Relaxed surfaces of NaBaAg (Cmcm)

Miller indices refer to the conventional cell with roughly a = 4.6 Å, b = 20.4 Å, c = 4.9 Å. A slab's termination, or an adsorbate's site, needn't be the most stable one. Unless it was free, the lattice is the bulk crystal's, which may come from another functional.

A (010) slab with Ag2Ba2 beyond the crystal's formula (4 Ag, 4 Ba and 2 Na atoms), relaxed in r2SCAN:
10
Lattice="4.5279 0 0 0 4.8247 0 0 0 29.8886" pbc="T T F"
Ba 0 3.619 7.903
Ag 2.264 1.206 9.003
Ag 2.264 3.619 10.531
Ba 0 1.206 11.616
Na 2.264 3.619 14.054
Na 0 1.206 15.834
Ba 2.264 3.619 18.272
Ag 0 1.206 19.357
Ag 0 3.619 20.886
Ba 2.264 1.206 21.985

A (010) slab with Ag2Ba2 beyond the crystal's formula (8 Ag, 8 Ba and 6 Na atoms), relaxed in r2SCAN:
22
Lattice="4.5279 0 0 0 9.6495 0 0 0 34.7289" pbc="T T F"
Na 0 1.208 7.897
Ba 2.264 3.638 10.346
Ba 2.264 8.427 10.342
Ag 0 1.206 11.331
Ag 0 6.033 11.529
Ag 0 3.595 12.998
Ag 0 8.471 12.997
Ba 2.264 1.206 14.029
Ba 2.264 6.033 14.102
Na 0 3.589 16.477
Na 0 8.474 16.464
Na 2.264 1.235 18.252
Na 2.264 6.001 18.265
Ba 0 8.442 20.627
Ba 0 3.618 20.7
Ag 2.264 1.23 21.731
Ag 2.264 6.004 21.732
Ag 2.264 8.442 23.2
Ag 2.264 3.618 23.397
Ba 0 1.187 24.383
Ba 0 6.047 24.387
Na 2.264 3.617 26.832

A (010) slab (4 Ag, 4 Ba and 4 Na atoms), relaxed in r2SCAN:
12
Lattice="4.5279 0 0 0 4.8247 0 0 0 34.7289" pbc="T T F"
Na 0 1.206 7.889
Ba 2.264 3.619 10.359
Ag 0 1.206 11.375
Ag 0 3.619 13.002
Ba 2.264 1.206 14.057
Na 0 3.619 16.474
Na 2.264 1.206 18.255
Ba 0 3.619 20.672
Ag 2.264 1.206 21.727
Ag 2.264 3.619 23.354
Ba 0 1.206 24.37
Na 2.264 3.619 26.84

A (010) slab with Na4 beyond the crystal's formula (2 Ag, 2 Ba and 6 Na atoms), relaxed in r2SCAN:
10
Lattice="4.5279 0 0 0 4.8247 0 0 0 32.8103" pbc="T T F"
Na 0 1.206 8.347
Na 2.264 3.619 10.188
Na 0 1.206 12.063
Ba 2.264 3.619 14.547
Ag 0 1.206 15.591
Ag 0 3.619 17.219
Ba 2.264 1.206 18.263
Na 0 3.619 20.747
Na 2.264 1.206 22.622
Na 0 3.619 24.464

A (010) slab with Na2 beyond the crystal's formula (2 Ag, 2 Ba and 4 Na atoms), relaxed in r2SCAN:
8
Lattice="4.5279 0 0 0 4.8247 0 0 0 27.9699" pbc="T T F"
Na 0 3.619 7.989
Na 2.264 1.206 9.666
Ba 0 3.619 12.118
Ag 2.264 1.206 13.198
Ag 2.264 3.619 14.772
Ba 0 1.206 15.852
Na 2.264 3.619 18.304
Na 0 1.206 19.98

A (010) slab with Na2 beyond the crystal's formula (4 Ag, 4 Ba and 6 Na atoms), relaxed in r2SCAN:
14
Lattice="4.5279 0 0 0 9.6495 0 0 0 27.9699" pbc="T T F"
Na 0 3.611 8.047
Na 2.264 1.103 9.646
Na 2.264 6.137 9.633
Ba 0 3.618 12.063
Ba 0 8.448 12.177
Ag 2.264 1.214 13.206
Ag 2.264 6.028 13.161
Ag 2.264 3.61 14.764
Ag 2.264 8.446 14.809
Ba 0 6.026 15.792
Ba 0 1.207 15.907
Na 2.264 3.722 18.324
Na 2.264 8.337 18.337
Na 0 1.213 19.923

A (010) slab with Ag2Ba4 beyond the crystal's formula (6 Ag, 8 Ba and 4 Na atoms), relaxed in r2SCAN:
18
Lattice="4.8247 0 0 0 9.0557 0 0 0 29.8886" pbc="T T F"
Ba 3.619 0.071 7.994
Ba 3.619 4.49 8.008
Ag 1.206 2.277 9.054
Ag 3.619 2.276 10.607
Ag 3.619 6.802 10.586
Ba 1.206 4.58 11.605
Ba 1.206 9.015 11.583
Na 3.619 2.263 14.009
Na 3.619 6.8 14.067
Na 1.206 9.047 15.822
Na 1.206 4.529 15.88
Ba 3.619 2.212 18.283
Ba 3.619 6.833 18.305
Ag 1.206 4.516 19.282
Ag 1.206 9.045 19.302
Ag 3.619 4.515 20.834
Ba 1.206 2.301 21.881
Ba 1.206 6.72 21.895

A (010) slab (4 Ag, 4 Ba and 4 Na atoms), relaxed in r2SCAN with the first 5 atoms held:
12
Lattice="4.5252 0 0 0 4.823 0 0 0 34.1409" pbc="T T F"
Ag 2.263 1.206 13.2
Ag 2.263 3.617 14.785
Ba 0 1.206 15.857
Na 2.263 3.617 18.284
Na 0 1.206 20.085
Na 0 3.617 7.996
Na 2.263 1.206 9.692
Ba 0 3.617 12.125
Ba 2.263 3.617 22.538
Ag 0 1.206 23.618
Ag 0 3.617 25.145
Ba 2.263 1.206 26.257

A (010) slab (8 Ag, 8 Ba and 8 Na atoms), relaxed in r2SCAN with the first 14 atoms held:
24
Lattice="4.5252 0 0 0 9.646 0 0 0 36.5687" pbc="T T F"
Ag 2.263 1.206 13.2
Ag 2.263 6.029 13.2
Ag 2.263 3.617 14.785
Ag 2.263 8.44 14.785
Ba 0 1.206 15.857
Ba 0 6.029 15.857
Na 2.263 3.617 18.284
Na 2.263 8.44 18.284
Na 0 1.206 20.085
Na 0 6.029 20.085
Ba 2.263 3.617 22.513
Ba 2.263 8.44 22.513
Ag 0 1.206 23.584
Ag 0 6.029 23.584
Na 0 3.617 8.056
Na 2.263 1.111 9.646
Na 2.263 6.124 9.646
Ba 0 3.617 12.078
Ba 0 8.44 12.184
Ag 0 3.617 25.088
Ag 0 8.44 25.208
Ba 2.263 1.205 26.24
Ba 2.263 6.03 26.24
Na 0 8.44 28.708

A (170) slab (10 Ag, 10 Ba and 10 Na atoms), relaxed in r2SCAN with the first 11 atoms held:
30
Lattice="4.823 0 0 0 18.939 0 0 0 27.761" pbc="T T F"
Ba 3.617 18.052 12.073
Ag 1.206 15.572 12.417
Na 1.206 2.336 12.862
Na 3.617 5.216 13.128
Ag 3.617 10.918 13.573
Ba 1.206 8.439 13.918
Ba 3.617 14.267 14.554
Ag 1.206 11.788 14.899
Na 1.206 17.491 15.344
Na 3.617 1.431 15.609
Ag 3.617 7.134 16.054
Na 1.206 9.655 8.165
Na 3.617 12.584 8.26
Ag 3.617 18.482 8.84
Ba 1.206 16.042 8.957
Ba 3.617 2.811 9.528
Ag 1.206 0.467 10.002
Na 1.206 6.183 10.382
Na 3.617 8.973 10.732
Ag 3.617 14.708 11.042
Ba 1.206 12.245 11.447
Ba 1.206 4.65 16.326
Ba 3.617 10.483 17.037
Ag 1.206 7.942 17.345
Na 1.206 13.869 17.809
Na 3.617 16.661 17.995
Ag 3.617 3.337 18.427
Ba 1.206 1.009 18.95
Ba 3.617 6.641 19.465
Ag 1.206 4.27 19.581

A (150) slab (10 Ag, 10 Ba and 10 Na atoms), relaxed in r2SCAN:
30
Lattice="4.823 0 0 0 15.3564 0 0 0 29.2081" pbc="T T F"
Ba 3.617 2.766 8.181
Ag 3.617 14.83 8.225
Na 3.617 8.994 8.466
Ba 1.206 12.468 8.646
Na 1.206 6.167 8.679
Ag 1.206 0.59 9.186
Ag 3.617 11.504 10.917
Na 3.617 5.783 11.418
Na 1.206 2.975 11.465
Ba 3.617 14.961 11.493
Ba 1.206 9.138 11.703
Ag 1.206 12.564 12.125
Ag 3.617 8.153 14.017
Na 3.617 2.519 14.406
Ba 3.617 11.602 14.445
Ba 1.206 5.776 14.763
Na 1.206 14.859 14.802
Ag 1.206 9.225 15.191
Ag 3.617 4.814 17.083
Ba 3.617 8.24 17.505
Ba 1.206 2.417 17.715
Na 3.617 14.403 17.744
Na 1.206 11.595 17.79
Ag 1.206 5.874 18.291
Ag 3.617 1.432 20.022
Na 3.617 11.211 20.529
Ba 3.617 4.91 20.562
Na 1.206 8.384 20.742
Ag 1.206 2.548 20.983
Ba 1.206 14.612 21.027
